Relaxed surfaces of ThCr2Si2C (P4/mmm)

Miller indices refer to the conventional cell with roughly a = 4.0 Å, c = 5.2 Å. A slab's termination, or an adsorbate's site, needn't be the most stable one. Unless it was free, the lattice is the bulk crystal's, which may come from another functional.

A (001) slab (8 C, 16 Cr, 16 Si and 8 Th atoms), relaxed in PBEsol:
48
Lattice="7.964 0 0 0.0107 7.964 0 0 0 26.1141" pbc="T T F"
Th 0 0 8.1
Th 3.982 0 8.1
Si 1.993 2.022 8.954
Si 5.975 2.022 8.954
Si 2 5.942 8.954
Si 5.982 5.942 8.954
Cr 0.002 2.06 10.425
Cr 3.984 2.06 10.425
C 0.005 3.982 10.365
Cr 1.996 3.982 10.421
C 3.987 3.982 10.365
Cr 5.978 3.982 10.421
Cr 0.008 5.904 10.425
Cr 3.99 5.904 10.425
C 0 0 10.496
Cr 1.991 0 10.48
C 3.982 0 10.496
Cr 5.973 0 10.48
Si 1.994 1.994 11.813
Si 5.976 1.994 11.813
Si 1.999 5.97 11.813
Si 5.981 5.97 11.813
Th 0 0 13.049
Th 3.982 0 13.049
Th 0.005 3.982 13.065
Th 3.987 3.982 13.065
Si 1.994 1.988 14.302
Si 5.976 1.988 14.302
Si 1.999 5.976 14.302
Si 5.981 5.976 14.302
C 0.005 3.982 15.618
Cr 1.996 3.982 15.634
C 3.987 3.982 15.618
Cr 5.978 3.982 15.634
C 0 0 15.749
Cr 1.991 0 15.694
C 3.982 0 15.749
Cr 5.973 0 15.694
Cr 0.003 1.922 15.689
Cr 3.985 1.922 15.689
Cr 0.008 6.042 15.689
Cr 3.99 6.042 15.689
Si 1.995 1.96 17.16
Si 5.977 1.96 17.16
Si 1.998 6.004 17.16
Si 5.98 6.004 17.16
Th 0.005 3.982 18.014
Th 3.987 3.982 18.014

A (001) slab (4 C, 8 Cr, 8 Si and 4 Th atoms), relaxed in PBEsol with the first 12 atoms held:
24
Lattice="5.6276 0 0 0 5.6352 0 0 0 24.8907" pbc="T T F"
C 0 0 10.434
Cr 1.407 1.409 10.434
Cr 4.221 1.409 10.434
C 2.814 2.818 10.434
Cr 1.407 4.226 10.434
Cr 4.221 4.226 10.434
Si 2.814 0 11.834
Si 0 2.818 11.834
Th 0 0 13.057
Th 2.814 2.818 13.057
Si 2.814 0 14.28
Si 0 2.818 14.28
Th 0 0 8.032
Th 2.814 2.818 8.032
Si 2.814 0 8.961
Si 0 2.818 8.961
C 0 0 15.663
Cr 1.407 1.409 15.696
Cr 4.221 1.409 15.696
C 2.814 2.818 15.663
Cr 1.407 4.226 15.696
Cr 4.221 4.226 15.696
Si 2.814 0 16.972
Si 0 2.818 16.972

A (113) slab (16 C, 32 Cr, 32 Si and 16 Th atoms), relaxed in PBEsol:
96
Lattice="5.6276 0 0 0 19.8979 0 0 0 27.508" pbc="T T F"
C 0 19.868 7.603
Si 0 18.029 7.982
Si 2.813 8.263 8.118
Cr 1.429 0.11 8.749
Cr 4.198 0.11 8.749
Th 2.814 5.267 8.721
Cr 1.305 10.034 8.72
Cr 4.321 10.034 8.719
Th 0 15.219 8.685
Si 2.814 2.11 8.888
Si 0 12.097 8.85
C 2.813 18.789 9.177
C 0 8.825 9.252
Si 0 5.765 9.492
Si 2.814 15.732 9.479
Th 0 2.754 10.043
Th 2.814 12.731 10.026
Cr 1.459 17.705 10.046
Cr 4.168 17.705 10.047
Cr 1.376 7.71 10.059
Cr 4.251 7.71 10.059
Si 2.813 9.673 10.485
Si 0 19.629 10.547
C 0 16.509 10.748
C 2.814 6.533 10.794
Si 2.814 3.389 11.049
Si 0 13.353 11.021
Cr 1.406 5.336 11.535
Cr 4.222 5.336 11.535
Th 0 10.327 11.542
Cr 1.401 15.304 11.511
Cr 4.226 15.304 11.511
Th 2.814 0.393 11.57
Si 0 7.275 11.98
Si 2.814 17.234 11.971
C 0 4.122 12.217
C 2.814 14.098 12.207
Si 0 1.01 12.614
Si 2.814 10.963 12.568
Cr 4.218 2.95 13.005
Cr 1.409 2.95 13.005
Th 2.814 7.933 13.011
Cr 1.407 12.908 12.969
Cr 4.22 12.908 12.969
Th 0 17.875 13.02
Si 2.814 4.892 13.442
Si 0 14.845 13.425
C 0 11.711 13.743
C 2.813 1.752 13.765
Si 0 8.571 14.065
Si 2.814 18.516 14.082
Cr 1.407 0.555 14.539
Cr 4.22 0.555 14.539
Th 0 5.53 14.497
Cr 1.404 10.513 14.503
Cr 4.223 10.513 14.503
Th 2.814 15.486 14.488
Si 0 2.5 14.94
Si 2.814 12.453 14.894
C 2.814 9.341 15.291
C 0 19.262 15.301
Si 2.814 6.188 15.528
Si 0 16.127 15.537
Th 0 13.07 15.938
Th 2.814 3.136 15.966
Cr 1.408 8.127 15.973
Cr 4.219 8.127 15.973
Cr 1.412 18.057 15.997
Cr 4.215 18.057 15.996
Si 2.814 0.11 16.487
Si 0 10.074 16.459
C 0 6.93 16.714
C 2.814 16.852 16.76
Si 0 3.79 17.023
Si 2.814 13.732 16.961
Cr 1.437 5.753 17.449
Cr 4.19 5.753 17.449
Th 0 0.731 17.482
Th 2.814 10.709 17.465
Cr 1.354 15.656 17.461
Cr 4.273 15.656 17.461
Si 2.814 7.698 18.016
Si 0 17.629 18.029
C 2.814 4.638 18.256
C 0 14.572 18.331
Si 0 11.353 18.62
Si 2.814 1.366 18.658
Cr 1.508 3.429 18.789
Cr 4.119 3.429 18.788
Th 0 8.196 18.787
Cr 1.384 13.353 18.759
Cr 4.243 13.353 18.759
Th 2.814 18.142 18.823
Si 0 5.2 19.39
Si 2.814 15.332 19.526
C 2.814 13.493 19.905

A (102) slab (10 C, 20 Cr, 20 Si and 10 Th atoms), relaxed in PBEsol:
60
Lattice="7.964 0 0 -3.9713 9.5372 0 0 0 26.5739" pbc="T T F"
Cr 3.994 9.215 8.106
Si -1.98 5.198 8.769
Si 1.976 5.199 8.762
C 3.96 7.539 8.79
Si 2.065 0.582 8.865
Si 5.895 0.569 8.853
C -0.01 7.645 8.931
Th -0.001 2.942 8.994
Th 3.977 3.002 8.994
Cr -1.933 7.627 9.005
Cr 1.931 7.624 9.011
Cr -0.002 6 9.987
Cr 3.982 6.01 9.978
Si 1.986 1.883 10.992
Si 5.969 1.882 10.988
C -0.002 4.33 11.063
Cr 2 4.325 11.113
C 3.979 4.329 11.086
Cr 5.959 4.325 11.115
Th 0.005 9.112 11.061
Th 3.984 9.11 11.108
Si -2 6.744 11.179
Si 1.996 6.744 11.177
Cr 3.98 2.65 12.198
Cr -0.004 2.664 12.191
Si -1.989 8.116 13.226
Si 1.995 8.114 13.227
C -0.005 1.005 13.287
Cr 1.986 1.006 13.289
C 3.977 1.005 13.287
Cr 5.967 1.003 13.285
Si 1.987 3.433 13.348
Si 5.971 3.431 13.348
Th 0.001 5.773 13.286
Th 3.982 5.774 13.288
Cr 0.002 8.897 14.376
Cr 3.986 8.883 14.383
Si -1.982 4.803 15.395
Si 1.986 4.803 15.397
Th -0.003 2.437 15.467
Th 3.977 2.436 15.514
Cr -1.976 7.222 15.459
C 0.004 7.219 15.488
Cr 1.982 7.222 15.461
C 3.984 7.217 15.511
Si 1.984 0.128 15.586
Si 5.967 0.127 15.582
Cr 0 5.537 16.597
Cr 3.985 5.547 16.586
Cr 2.051 3.922 17.564
C 3.994 3.902 17.645
Cr 5.915 3.919 17.569
Th 0.005 8.545 17.58
Th 3.983 8.605 17.58
Si 2.058 1.441 17.722
Si 5.888 1.429 17.709
C 0.022 4.008 17.784
Si -2.001 6.349 17.805
Si 2.007 6.348 17.812
Cr -0.012 2.332 18.469

A (100) slab (6 C, 12 Cr, 12 Si and 6 Th atoms), relaxed in PBEsol with the first 12 atoms held:
36
Lattice="6.587 0 0 -1.7724 6.344 0 0 0 25.575" pbc="T T F"
Si 2.186 0.857 11.792
Cr 4.505 1.597 11.792
Si 0.237 2.336 11.792
Si 4.593 4.029 11.792
Cr 0.326 4.769 11.792
Si 2.644 5.508 11.792
Th 0.01 0.013 13.783
Cr 3.303 0.013 13.783
C 4.507 1.599 13.783
Cr -0.876 3.185 13.783
Th 2.417 3.185 13.783
C 0.327 4.771 13.783
Si 2.224 0.826 7.729
Si 0.197 2.364 7.729
Si 4.631 3.998 7.729
Si 2.604 5.536 7.729
Cr 4.503 1.594 7.967
Cr 0.324 4.766 7.967
Th 0.007 0.01 9.718
Th 2.415 3.182 9.718
C 4.503 1.594 9.814
C 0.324 4.766 9.813
Cr 3.3 0.008 9.855
Cr -0.88 3.18 9.855
Cr 4.507 1.599 15.722
Cr 0.327 4.771 15.722
Si 2.191 0.857 15.787
Si 0.236 2.341 15.787
Si 4.598 4.029 15.787
Si 2.643 5.513 15.787
Th 0.01 0.013 17.734
Cr 3.304 0.014 17.663
Cr -0.875 3.186 17.663
Th 2.417 3.185 17.734
C 4.506 1.598 17.896
C 0.327 4.77 17.896
